Relaxed structures: R-3m Bi2Te3(0001) on Cmcm BaZnOS(001)

6 cells of Bi2Te3(0001) on 4 of BaZnOS(001), with [10-10] along [100]; the film is strained by +3.4% and −2.6% in the plane and −0.3% along its normal. The learned potential PET-MAD placed the film on the substrate, for up to three pairs of terminations. DFT then relaxed up to 6 Å on each side of the interface, with the rest of the substrate held and the rest of the film rigid, and the same atoms of each slab alone.

The interface (24 Ba, 36 Bi, 24 O, 24 S, 54 Te and 24 Zn atoms), relaxed in r2SCAN+rVV10:
186
Lattice="7.8639 0 0 0 12.8377 0 0 0 64" pbc="T T F"
S 1.962 10.242 6.978
S 5.894 10.242 6.978
Zn 3.927 11.32 7.549
Zn 7.859 11.32 7.549
Ba 3.93 7.707 7.569
Ba 7.862 7.707 7.569
O 1.961 6.512 8.701
O 5.893 6.512 8.701
O 3.93 12.434 9.026
O 7.862 12.434 9.026
Zn 0 1.182 10.164
Zn 3.932 1.182 10.164
S 1.967 2.44 10.195
S 5.899 2.44 10.195
Ba 0.005 4.923 10.322
Ba 3.937 4.923 10.322
Zn 1.964 7.624 10.326
Zn 5.896 7.624 10.326
S 3.929 8.87 10.36
S 7.861 8.87 10.36
Ba 1.965 11.466 10.388
Ba 5.897 11.466 10.388
O 1.961 6.348 11.803
O 5.893 6.348 11.803
O 0 0.075 11.904
O 3.932 0.075 11.904
Ba 1.966 1.371 13.366
Ba 5.898 1.371 13.366
S 0 3.935 13.366
S 3.932 3.935 13.366
Zn 1.966 5.155 13.366
Zn 5.898 5.155 13.366
Ba 0 7.79 13.366
Ba 3.932 7.79 13.366
S 1.966 10.354 13.366
S 5.898 10.354 13.366
Zn 0 11.574 13.366
Zn 3.932 11.574 13.366
O 0 0 14.889
O 3.932 0 14.889
O 1.966 6.419 14.889
O 5.898 6.419 14.889
Zn 0 1.264 16.413
Zn 3.932 1.264 16.413
S 1.966 2.483 16.413
S 5.898 2.483 16.413
Ba 0 5.047 16.413
Ba 3.932 5.047 16.413
Zn 1.966 7.683 16.413
Zn 5.898 7.683 16.413
S 0 8.902 16.413
S 3.932 8.902 16.413
Ba 1.966 11.466 16.413
Ba 5.898 11.466 16.413
O 0 0 17.937
O 3.932 0 17.937
O 1.966 6.419 17.937
O 5.898 6.419 17.937
Ba 1.966 1.371 19.46
Ba 5.898 1.371 19.46
S 0 3.935 19.46
S 3.932 3.935 19.46
Zn 1.966 5.155 19.46
Zn 5.898 5.155 19.46
Ba 0 7.79 19.46
Ba 3.932 7.79 19.46
S 1.966 10.354 19.46
S 5.898 10.354 19.46
Zn 0 11.574 19.46
Zn 3.932 11.574 19.46
O 1.964 6.495 20.919
O 5.897 6.493 20.921
O 3.928 12.776 21.011
O 7.863 12.775 21.011
Ba 3.929 5.048 22.419
Ba 7.858 5.046 22.413
Zn 0.005 1.211 22.491
Zn 3.919 1.212 22.49
S 1.961 2.462 22.506
S 5.894 2.456 22.463
Ba 1.965 11.349 22.494
Ba 5.897 11.345 22.477
Zn 1.962 7.604 22.651
Zn 5.896 7.606 22.654
S 3.93 8.847 22.67
S 7.862 8.85 22.668
O 1.957 6.01 23.782
O 5.897 6.015 23.789
O 0.011 0.04 24.074
O 3.909 0.039 24.072
Ba 5.89 1.174 25.222
Zn 1.954 4.855 25.209
Zn 5.894 4.877 25.228
Ba 1.96 1.142 25.315
S 3.925 3.808 25.797
S 7.855 3.804 25.822
Te 5.879 5.368 28.55
Te 1.939 7.471 28.507
Te 5.886 9.647 28.522
Te 1.981 3.204 28.628
Te 1.988 11.809 28.573
Te 5.932 1.092 28.739
Bi 4.515 7.492 30.216
Bi 0.592 9.606 30.224
Bi 4.502 3.277 30.319
Bi 0.554 5.384 30.252
Bi 4.566 11.725 30.313
Bi 0.685 1.107 30.373
Te 3.211 1.078 32.332
Te 7.144 3.228 32.342
Te 3.185 5.389 32.317
Te 7.109 7.517 32.277
Te 3.145 9.638 32.314
Te 7.098 11.745 32.326
Bi 5.722 1.083 34.357
Bi 1.79 3.223 34.357
Bi 5.722 5.362 34.357
Bi 1.79 7.502 34.357
Bi 5.722 9.641 34.357
Bi 1.79 11.781 34.357
Te 0.447 1.083 36.064
Te 4.379 3.222 36.064
Te 0.447 5.362 36.064
Te 4.379 7.502 36.064
Te 0.447 9.641 36.064
Te 4.379 11.781 36.064
Te 3.199 1.079 39.081
Te 7.131 3.218 39.081
Te 3.199 5.358 39.081
Te 7.131 7.498 39.081
Te 3.199 9.637 39.081
Te 7.131 11.777 39.081
Bi 5.785 1.08 40.791
Bi 1.853 3.219 40.791
Bi 5.785 5.359 40.791
Bi 1.853 7.498 40.791
Bi 5.785 9.638 40.791
Bi 1.853 11.778 40.791
Te 0.51 1.083 42.824
Te 4.442 3.223 42.824
Te 0.51 5.363 42.824
Te 4.442 7.502 42.824
Te 0.51 9.642 42.824
Te 4.442 11.781 42.824
Bi 3.101 1.083 44.857
Bi 7.033 3.223 44.857
Bi 3.101 5.362 44.857
Bi 7.033 7.502 44.857
Bi 3.101 9.641 44.857
Bi 7.033 11.781 44.857
Te 5.689 1.083 46.564
Te 1.758 3.222 46.564
Te 5.689 5.362 46.564
Te 1.758 7.502 46.564
Te 5.689 9.641 46.564
Te 1.758 11.781 46.564
Te 0.578 1.079 49.581
Te 4.51 3.218 49.581
Te 0.578 5.358 49.581
Te 4.51 7.498 49.581
Te 0.578 9.637 49.581
Te 4.51 11.777 49.581
Bi 3.163 1.08 51.291
Bi 7.095 3.219 51.291
Bi 3.163 5.359 51.291
Bi 7.095 7.498 51.291
Bi 3.163 9.638 51.291
Bi 7.095 11.778 51.291
Te 5.712 1.081 53.316
Te 1.78 3.221 53.316
Te 5.712 5.361 53.316
Te 1.78 7.5 53.316
Te 5.712 9.64 53.316
Te 1.78 11.779 53.316
Bi 0.399 1.082 55.376
Bi 4.331 3.222 55.376
Bi 0.399 5.361 55.376
Bi 4.331 7.501 55.376
Bi 0.399 9.641 55.376
Bi 4.331 11.78 55.376
Te 2.974 1.083 57.073
Te 6.906 3.223 57.073
Te 2.974 5.362 57.073
Te 6.906 7.502 57.073
Te 2.974 9.642 57.073
Te 6.906 11.781 57.073

The strained slab of R-3m Bi2Te3(0001) alone (36 Bi and 54 Te atoms), relaxed in r2SCAN+rVV10:
90
Lattice="7.8639 0 0 0 12.8377 0 0 0 43.2" pbc="T T F"
Te 5.889 1.082 7.36
Te 1.957 3.22 7.36
Te 5.889 5.36 7.36
Te 1.957 7.5 7.361
Te 5.889 9.639 7.361
Te 1.957 11.779 7.36
Bi 0.606 1.082 9.054
Bi 4.539 3.221 9.055
Bi 0.606 5.36 9.054
Bi 4.539 7.5 9.055
Bi 0.607 9.64 9.055
Bi 4.538 11.78 9.054
Te 3.161 1.081 11.092
Te 7.093 3.22 11.092
Te 3.161 5.36 11.092
Te 7.094 7.499 11.092
Te 3.161 9.639 11.092
Te 7.093 11.779 11.092
Bi 5.7 1.081 13.132
Bi 1.768 3.22 13.132
Bi 5.7 5.36 13.132
Bi 1.768 7.5 13.132
Bi 5.7 9.639 13.132
Bi 1.768 11.779 13.132
Te 0.425 1.081 14.839
Te 4.357 3.22 14.839
Te 0.425 5.36 14.839
Te 4.357 7.5 14.839
Te 0.425 9.639 14.839
Te 4.357 11.779 14.839
Te 3.177 1.077 17.857
Te 7.109 3.216 17.857
Te 3.177 5.356 17.857
Te 7.109 7.495 17.857
Te 3.177 9.635 17.857
Te 7.109 11.775 17.857
Bi 5.763 1.077 19.566
Bi 1.831 3.217 19.566
Bi 5.763 5.357 19.566
Bi 1.831 7.496 19.566
Bi 5.763 9.636 19.566
Bi 1.831 11.775 19.566
Te 0.488 1.081 21.599
Te 4.42 3.221 21.599
Te 0.488 5.36 21.599
Te 4.42 7.5 21.599
Te 0.488 9.64 21.599
Te 4.42 11.779 21.599
Bi 3.079 1.081 23.632
Bi 7.011 3.22 23.632
Bi 3.079 5.36 23.632
Bi 7.011 7.5 23.632
Bi 3.079 9.639 23.632
Bi 7.011 11.779 23.632
Te 5.668 1.081 25.339
Te 1.736 3.22 25.339
Te 5.668 5.36 25.339
Te 1.736 7.5 25.339
Te 5.668 9.639 25.339
Te 1.736 11.779 25.339
Te 0.556 1.077 28.357
Te 4.488 3.216 28.357
Te 0.556 5.356 28.357
Te 4.488 7.495 28.357
Te 0.556 9.635 28.357
Te 4.488 11.775 28.357
Bi 3.142 1.077 30.066
Bi 7.074 3.217 30.066
Bi 3.142 5.357 30.066
Bi 7.074 7.496 30.066
Bi 3.142 9.636 30.066
Bi 7.074 11.775 30.066
Te 5.69 1.079 32.091
Te 1.758 3.219 32.091
Te 5.69 5.359 32.091
Te 1.758 7.498 32.091
Te 5.69 9.638 32.091
Te 1.758 11.777 32.091
Bi 0.378 1.08 34.151
Bi 4.31 3.22 34.151
Bi 0.378 5.359 34.151
Bi 4.31 7.499 34.151
Bi 0.378 9.639 34.151
Bi 4.31 11.778 34.151
Te 2.952 1.081 35.849
Te 6.884 3.221 35.849
Te 2.952 5.36 35.849
Te 6.884 7.5 35.849
Te 2.952 9.639 35.849
Te 6.884 11.779 35.849
